Relaxed structures from a DFT study of these cases:
- Ru in place of one Pd atom in the top plane of the Pd(100) surface
- Ru in place of one Pd atom 1.9 Å below the Pd(100) surface
- Ru in place of one Pd atom 3.9 Å below the Pd(100) surface

They can include metastable forms, forms that only their symmetry keeps from distorting, and reference structures, such as a clean host or a free molecule. Many lattices were held, and may come from another functional. Learned potentials proposed many of the starting structures, and made any amorphous part.

A slab (47 Pd and 1 Ru atoms), relaxed in rev-vdW-DF2 with the first 16 atoms held:
48
Lattice="7.8173 0 0 0 7.8173 0 0 0 23.3" pbc="T T F"
Pd 0 0 5.5
Pd 3.909 0 5.5
Pd 1.954 1.954 5.5
Pd 5.863 1.954 5.5
Pd 0 3.909 5.5
Pd 3.909 3.909 5.5
Pd 1.954 5.863 5.5
Pd 5.863 5.863 5.5
Pd 1.954 0 7.454
Pd 5.863 0 7.454
Pd 0 1.954 7.454
Pd 3.909 1.954 7.454
Pd 1.954 3.909 7.454
Pd 5.863 3.909 7.454
Pd 0 5.863 7.454
Pd 3.909 5.863 7.454
Pd 3.912 0 9.402
Pd 7.814 0 9.402
Pd 1.954 1.959 9.402
Pd 5.863 1.954 9.404
Pd 3.909 3.909 9.405
Pd 7.816 3.909 9.405
Pd 1.954 5.859 9.402
Pd 5.863 5.863 9.404
Pd 1.954 0 11.331
Pd 5.863 0 11.385
Pd 3.921 1.966 11.357
Pd 7.805 1.966 11.357
Pd 1.954 3.908 11.385
Pd 5.863 3.908 11.385
Pd 3.921 5.851 11.357
Pd 7.805 5.851 11.357
Pd 3.91 0 13.291
Pd 7.815 0 13.292
Pd 1.954 1.956 13.29
Pd 1.954 5.861 13.29
Pd 5.863 1.96 13.362
Pd 3.914 3.909 13.362
Pd 7.812 3.909 13.362
Pd 5.863 5.858 13.362
Ru 1.955 0 15.008
Pd 5.863 0.001 15.276
Pd 0.088 1.869 15.277
Pd 3.821 1.869 15.277
Pd 1.955 3.91 15.276
Pd 5.863 3.909 15.278
Pd 0.087 5.949 15.277
Pd 3.822 5.95 15.277

A slab (47 Pd and 1 Ru atoms), relaxed in rev-vdW-DF2 with the first 16 atoms held:
48
Lattice="7.8173 0 0 0 7.8173 0 0 0 23.3" pbc="T T F"
Pd 0 0 5.5
Pd 3.909 0 5.5
Pd 1.954 1.954 5.5
Pd 5.863 1.954 5.5
Pd 0 3.909 5.5
Pd 3.909 3.909 5.5
Pd 1.954 5.863 5.5
Pd 5.863 5.863 5.5
Pd 1.954 0 7.454
Pd 5.863 0 7.454
Pd 0 1.954 7.454
Pd 3.909 1.954 7.454
Pd 1.954 3.909 7.454
Pd 5.863 3.909 7.454
Pd 0 5.863 7.454
Pd 3.909 5.863 7.454
Pd 0 0 9.39
Pd 3.909 0 9.417
Pd 1.952 1.952 9.404
Pd 5.865 1.952 9.404
Pd 0 3.909 9.417
Pd 3.909 3.909 9.408
Pd 1.952 5.865 9.404
Pd 5.865 5.865 9.404
Pd 1.929 0 11.378
Pd 5.888 0 11.377
Pd 0 1.93 11.377
Pd 3.908 1.946 11.355
Pd 1.946 3.909 11.355
Pd 5.871 3.909 11.355
Pd 0 5.889 11.377
Pd 3.909 5.871 11.355
Ru 0 0 13.303
Pd 3.908 0 13.307
Pd 1.938 1.939 13.3
Pd 5.878 1.939 13.3
Pd 0 3.909 13.307
Pd 3.908 3.909 13.278
Pd 1.938 5.879 13.301
Pd 5.879 5.879 13.301
Pd 1.921 0 15.214
Pd 5.896 0 15.214
Pd 7.816 1.921 15.213
Pd 3.908 1.96 15.216
Pd 1.96 3.908 15.216
Pd 5.857 3.909 15.216
Pd 0 5.897 15.213
Pd 3.908 5.857 15.216

A slab (47 Pd and 1 Ru atoms), relaxed in rev-vdW-DF2 with the first 16 atoms held:
48
Lattice="7.8173 0 0 0 7.8173 0 0 0 23.3" pbc="T T F"
Pd 0 0 5.5
Pd 3.909 0 5.5
Pd 1.954 1.954 5.5
Pd 5.863 1.954 5.5
Pd 0 3.909 5.5
Pd 3.909 3.909 5.5
Pd 1.954 5.863 5.5
Pd 5.863 5.863 5.5
Pd 1.954 0 7.454
Pd 5.863 0 7.454
Pd 0 1.954 7.454
Pd 3.909 1.954 7.454
Pd 1.954 3.909 7.454
Pd 5.863 3.909 7.454
Pd 0 5.863 7.454
Pd 3.909 5.863 7.454
Pd 0.021 0 9.411
Pd 3.888 0 9.411
Pd 1.954 1.934 9.41
Pd 5.863 1.951 9.403
Pd 0.003 3.909 9.403
Pd 3.906 3.909 9.403
Pd 1.954 5.883 9.41
Pd 5.863 5.867 9.403
Pd 5.863 0.001 11.345
Pd 0.03 1.925 11.346
Pd 3.879 1.925 11.346
Pd 1.954 3.909 11.344
Pd 5.863 3.909 11.343
Pd 0.03 5.893 11.346
Pd 3.879 5.893 11.346
Ru 1.955 0 11.359
Pd 0.019 0.001 13.278
Pd 3.889 0.001 13.278
Pd 1.954 1.936 13.278
Pd 5.863 1.952 13.28
Pd 0.004 3.909 13.28
Pd 3.904 3.909 13.28
Pd 1.954 5.883 13.278
Pd 5.863 5.867 13.281
Pd 1.954 0.001 15.246
Pd 5.863 0.001 15.199
Pd 0.001 1.954 15.218
Pd 3.908 1.955 15.218
Pd 1.954 3.91 15.2
Pd 5.863 3.91 15.209
Pd 0.001 5.865 15.219
Pd 3.908 5.864 15.218
